Relaxed surfaces of CaCu3Ga2 (Cmmm)

Miller indices refer to the conventional cell with roughly a = 5.4 Å, b = 8.8 Å, c = 4.1 Å. A slab's termination, or an adsorbate's site, needn't be the most stable one. Unless it was free, the lattice is the bulk crystal's, which may come from another functional.

A (110) slab (3 Ca, 9 Cu and 6 Ga atoms), relaxed in r2SCAN with the first 6 atoms held:
18
Lattice="4.0935 0 0 0 5.1498 0 0 0 27.0014" pbc="T T F"
Cu 0 2.578 12.009
Ga 2.047 1.253 12.743
Cu 2.047 3.828 12.743
Cu 0 5.078 13.478
Ca 0 2.506 14.993
Ga 2.047 5.081 14.993
Cu 0 5.147 7.793
Ga 2.047 3.872 8.116
Cu 2.047 1.245 8.324
Cu 0 2.566 8.773
Ga 2.047 2.612 10.471
Ca 0 5.145 10.531
Cu 0 5.088 16.477
Cu 2.047 1.206 17.195
Ga 2.047 3.814 17.3
Cu 0 2.478 17.937
Ga 2.047 2.395 19.448
Ca 0 5.072 19.491

A (201) slab (10 Ca, 30 Cu and 20 Ga atoms), relaxed in r2SCAN:
60
Lattice="8.8801 0 0 0 9.7084 0 0 0 26.0205" pbc="T T F"
Cu 0 9.303 7.954
Ca 4.44 1.45 8.502
Ca 0 6.265 8.503
Ga 2.271 8.692 8.488
Ga 6.609 8.692 8.488
Ga 2.19 3.847 8.562
Ga 6.69 3.847 8.562
Cu 1.448 1.401 8.685
Cu 7.432 1.401 8.685
Cu 3.043 6.157 8.731
Cu 5.837 6.157 8.731
Cu 4.44 8.014 9.568
Cu 0 3.155 9.693
Cu 3.03 0.006 10.774
Cu 5.85 0.006 10.774
Ga 2.274 2.443 10.798
Ga 6.607 2.443 10.798
Cu 1.436 4.881 10.801
Cu 7.445 4.881 10.801
Ga 2.213 7.31 10.788
Ga 6.667 7.31 10.788
Ca 0 0.001 10.861
Ca 4.44 4.837 10.881
Cu 4.44 1.723 11.915
Cu 0 6.59 11.899
Ga 2.22 1.025 13.01
Ga 6.66 1.025 13.01
Ca 0 3.446 12.992
Cu 2.979 3.449 13.024
Cu 5.901 3.449 13.024
Ga 2.22 5.879 13.01
Ga 6.66 5.879 13.01
Cu 1.461 8.31 12.996
Ca 4.44 8.312 13.029
Cu 7.419 8.31 12.996
Cu 0 0.327 14.105
Cu 4.44 5.169 14.121
Ca 0 6.921 15.14
Cu 1.41 2.044 15.246
Ca 4.44 2.049 15.16
Cu 7.47 2.044 15.246
Ga 2.227 4.448 15.233
Ga 6.653 4.448 15.233
Cu 3.005 6.877 15.22
Cu 5.876 6.877 15.22
Ga 2.167 9.315 15.223
Ga 6.714 9.315 15.223
Cu 4.44 8.603 16.328
Cu 0 3.744 16.452
Cu 2.992 0.649 17.335
Cu 5.888 0.649 17.335
Cu 1.397 5.601 17.289
Cu 7.483 5.601 17.289
Ca 0 0.6 17.518
Ga 2.169 3.066 17.533
Ga 6.711 3.066 17.533
Ca 4.44 5.494 17.518
Ga 2.25 7.911 17.458
Ga 6.63 7.911 17.458
Cu 4.44 2.455 18.067

A (100) slab (5 Ca, 15 Cu and 10 Ga atoms), relaxed in r2SCAN:
30
Lattice="4.0935 0 0 0 8.8801 0 0 0 28.0648" pbc="T T F"
Ga 2.047 2.413 7.636
Ca 0 0.045 8.754
Cu 0 3.104 8.855
Cu 2.047 4.486 9.035
Cu 0 5.777 9.096
Ga 2.047 6.779 9.945
Ga 2.047 2.163 10.188
Cu 0 7.403 11.396
Cu 2.047 8.833 11.372
Cu 0 1.387 11.473
Ca 0 4.391 11.515
Ga 2.047 2.17 12.749
Ga 2.047 6.622 12.695
Cu 0 2.92 14.032
Cu 2.047 4.416 14.032
Cu 0 5.9 14.032
Ca 0 8.827 14.032
Ga 2.047 2.17 15.316
Ga 2.047 6.622 15.37
Cu 0 1.387 16.592
Ca 0 4.391 16.55
Cu 0 7.403 16.669
Cu 2.047 8.833 16.693
Ga 2.047 2.163 17.877
Ga 2.047 6.779 18.12
Cu 2.047 4.486 19.03
Cu 0 5.777 18.969
Cu 0 3.104 19.21
Ca 0 0.045 19.311
Ga 2.047 2.413 20.429

A (221) slab (12 Ca, 36 Cu and 24 Ga atoms), relaxed in r2SCAN:
72
Lattice="9.672 0 0 -2.669 9.9478 0 0 0 26.8482" pbc="T T F"
Ca 6.936 9.857 7.593
Ga 6.554 0.486 8.389
Ga 1.045 2.907 8.432
Cu 3.413 3.644 8.422
Ga 5.163 5.47 8.419
Cu 2.106 8.622 8.394
Ga -0.301 8.034 8.469
Cu 5.83 2.862 8.645
Cu 4.578 7.893 8.616
Cu 8.257 2.279 8.864
Cu 6.979 7.111 8.861
Ca 3.47 0.94 9.44
Ca 2.074 5.899 9.399
Cu 7.077 4.594 9.869
Cu 5.613 9.535 10.173
Ga 0.404 1.366 10.415
Ga -0.903 6.348 10.395
Cu -0.285 3.854 10.451
Cu -1.659 8.841 10.454
Ga 3.212 8.931 10.534
Ga 4.579 3.966 10.552
Cu 2.107 3.241 10.806
Cu 0.766 8.195 10.827
Ca 6.928 1.888 11.448
Ca 5.626 6.817 11.431
Cu 2.106 0.46 12.106
Cu 0.763 5.452 12.103
Ga 3.816 2.308 12.419
Ga 7.99 4.818 12.369
Ga 2.482 7.275 12.429
Ga 6.663 9.803 12.426
Cu 3.138 4.79 12.485
Cu 1.818 9.764 12.481
Cu 4.236 9.104 12.807
Cu 5.542 4.136 12.865
Ca 0.732 2.795 13.417
Ca -0.621 7.757 13.431
Cu 5.547 1.448 14.041
Cu 4.242 6.416 13.983
Ga 3.12 0.749 14.423
Cu 7.966 0.788 14.367
Ga 7.302 3.277 14.419
Cu 6.646 5.762 14.364
Ga 5.967 8.244 14.43
Ga 1.793 5.734 14.479
Cu 0.674 0.144 14.742
Cu -0.652 5.1 14.745
Ca 4.158 3.734 15.417
Ca 2.855 8.663 15.4
Cu 9.017 2.357 16.021
Cu 7.677 7.31 16.042
Ga 6.572 1.621 16.314
Ga 5.204 6.586 16.296
Cu 1.77 1.711 16.394
Cu 0.397 6.698 16.397
Ga -0.292 9.186 16.433
Ga 1.015 4.204 16.453
Cu 4.171 1.017 16.675
Cu 2.706 5.958 16.979
Ca 7.71 4.653 17.45
Ca 6.314 9.612 17.408
Cu 2.805 3.441 17.987
Cu 1.526 8.273 17.985
Cu 5.205 2.659 18.232
Cu 3.954 7.689 18.203
Ga 0.413 2.518 18.379
Ga 4.621 5.082 18.43
Cu 6.37 6.908 18.427
Ga -0.933 7.645 18.416
Ga 5.899 0.118 18.459
Cu 7.678 1.93 18.454
Ca 2.848 0.694 19.255
